Relaxed structures: Im-3m Na(110) on P63/m Nb3S4(10-10)

8 cells of Na(110) on 3 of Nb3S4(10-10), with [1-1-2] along [0001]; the film is strained by −0.8% and −0.9% in the plane and +0.9% along its normal. The learned potential PET-MAD placed the film on the substrate, for up to three pairs of terminations. DFT then relaxed up to 6 Å on each side of the interface, with the rest of the substrate held and the rest of the film rigid, and the same atoms of each slab alone.

The interface (Na32Nb36S48), relaxed in r2SCAN+rVV10:
116
Lattice="-10.1544 0 0 -3.3848 -9.5864 0 0 0 40.32" pbc="T T F"
Nb -9.305 -4.181 7.169
Nb -5.92 -4.181 7.169
Nb -2.536 -4.181 7.169
S -9.304 -6.513 7.388
S -5.919 -6.513 7.388
S -2.534 -6.513 7.388
S -11 -2.953 8.445
S -7.615 -2.953 8.445
S -4.231 -2.953 8.445
Nb -10.994 -5.448 8.864
Nb -7.609 -5.448 8.864
Nb -4.225 -5.448 8.864
S -10.999 -7.628 10.326
S -7.614 -7.628 10.326
S -4.229 -7.628 10.326
S -9.308 -4.776 10.726
S -5.923 -4.776 10.726
S -2.538 -4.776 10.726
S -9.307 -1.068 10.838
S -5.923 -1.068 10.838
S -2.538 -1.068 10.838
Nb -10.999 -2.836 11.067
Nb -7.615 -2.836 11.067
Nb -4.23 -2.836 11.067
Nb -12.69 -8.31 11.978
Nb -9.305 -8.31 11.978
Nb -5.921 -8.31 11.978
Nb -11 -6.042 12.236
Nb -7.615 -6.042 12.236
Nb -4.231 -6.042 12.236
Nb -9.308 -1.927 13.168
Nb -5.923 -1.927 13.168
Nb -2.539 -1.927 13.168
S -11 -3.691 13.399
S -7.616 -3.691 13.399
S -4.231 -3.691 13.399
S -7.616 0 13.495
S -4.231 0 13.495
S -0.846 0 13.495
S -9.308 -6.722 13.877
S -5.923 -6.722 13.877
S -2.539 -6.722 13.877
Nb -12.693 -8.906 15.327
Nb -9.308 -8.906 15.327
Nb -5.923 -8.906 15.327
S -9.308 -1.763 15.785
S -5.923 -1.763 15.785
S -2.539 -1.763 15.785
S -11.001 -7.823 16.74
S -7.616 -7.823 16.74
S -4.231 -7.823 16.74
Nb -7.616 -0.68 17.198
Nb -4.231 -0.68 17.198
Nb -0.846 -0.68 17.198
S -10.993 -2.834 18.72
S -7.623 -2.828 18.725
S -4.231 -2.828 18.719
S -12.69 -9.541 19.025
S -9.31 -9.539 19.036
S -5.928 -9.542 19.025
S -5.931 -5.781 19.031
S -2.532 -5.778 19.027
S -9.306 -5.784 19.054
Nb -11.001 -7.569 19.314
Nb -7.616 -7.573 19.317
Nb -4.231 -7.564 19.286
Nb -9.308 -3.483 20.391
Nb -5.925 -3.481 20.374
Nb -2.534 -3.477 20.377
Nb -7.625 -1.179 20.544
Nb -4.235 -1.179 20.541
Nb -0.846 -1.177 20.532
Nb -9.301 -6.597 21.331
Nb -5.892 -6.596 21.306
Nb -2.574 -6.593 21.301
S -4.23 -8.341 21.69
S -11.012 -8.316 21.767
S -7.602 -8.325 21.781
S -4.227 -4.768 21.926
S -11.003 -4.795 21.981
S -7.604 -4.798 21.986
S -9.325 -1.783 22.228
S -5.933 -1.816 22.22
S -2.537 -1.787 22.219
Na -0.908 -0.257 23.936
Na -5.841 -3.946 24.027
Na -2.527 -3.861 23.985
Na -9.25 -3.819 24.023
Na -4.29 -0.623 24.011
Na -7.628 -0.512 23.97
Na -7.554 -6.944 24.347
Na -11.122 -6.796 24.271
Na -3.537 -6.882 26.825
Na -10.051 -8.173 27.22
Na -6.724 -2.109 27.191
Na -6.645 -9.211 27.273
Na -10.271 -4.628 27.262
Na -3.416 -3.225 27.291
Na -10.054 -1 27.254
Na -6.859 -5.558 27.372
Na -11.84 -9.292 30.164
Na -5.071 -8.094 30.164
Na -8.455 -6.895 30.164
Na -11.84 -5.697 30.164
Na -5.071 -4.499 30.164
Na -8.455 -3.3 30.164
Na -1.686 -2.102 30.164
Na -5.071 -0.904 30.164
Na -6.763 -9.288 33.147
Na -10.148 -8.089 33.147
Na -3.378 -6.891 33.147
Na -6.763 -5.693 33.147
Na -10.148 -4.495 33.147
Na -3.378 -3.296 33.147
Na -6.763 -2.098 33.147
Na -10.148 -0.9 33.147

The strained slab of Im-3m Na(110) alone (Na32), relaxed in r2SCAN+rVV10:
32
Lattice="-10.1544 0 0 -3.3848 -9.5864 0 0 0 22.4" pbc="T T F"
Na -11.839 -9.288 6.724
Na -5.069 -8.09 6.724
Na -8.454 -6.891 6.724
Na -11.839 -5.693 6.724
Na -5.069 -4.495 6.724
Na -8.454 -3.296 6.724
Na -1.684 -2.098 6.724
Na -5.069 -0.9 6.724
Na -6.761 -9.288 9.71
Na -10.146 -8.09 9.71
Na -3.377 -6.891 9.71
Na -6.761 -5.693 9.71
Na -10.146 -4.495 9.71
Na -3.377 -3.296 9.71
Na -6.762 -2.098 9.71
Na -10.146 -0.9 9.71
Na -11.838 -9.293 12.693
Na -5.068 -8.095 12.693
Na -8.453 -6.897 12.693
Na -11.838 -5.698 12.693
Na -5.068 -4.5 12.693
Na -8.453 -3.302 12.693
Na -1.683 -2.103 12.693
Na -5.068 -0.905 12.693
Na -6.76 -9.289 15.676
Na -10.145 -8.091 15.676
Na -3.376 -6.893 15.676
Na -6.76 -5.694 15.676
Na -10.145 -4.496 15.676
Na -3.376 -3.298 15.676
Na -6.76 -2.099 15.676
Na -10.145 -0.901 15.676
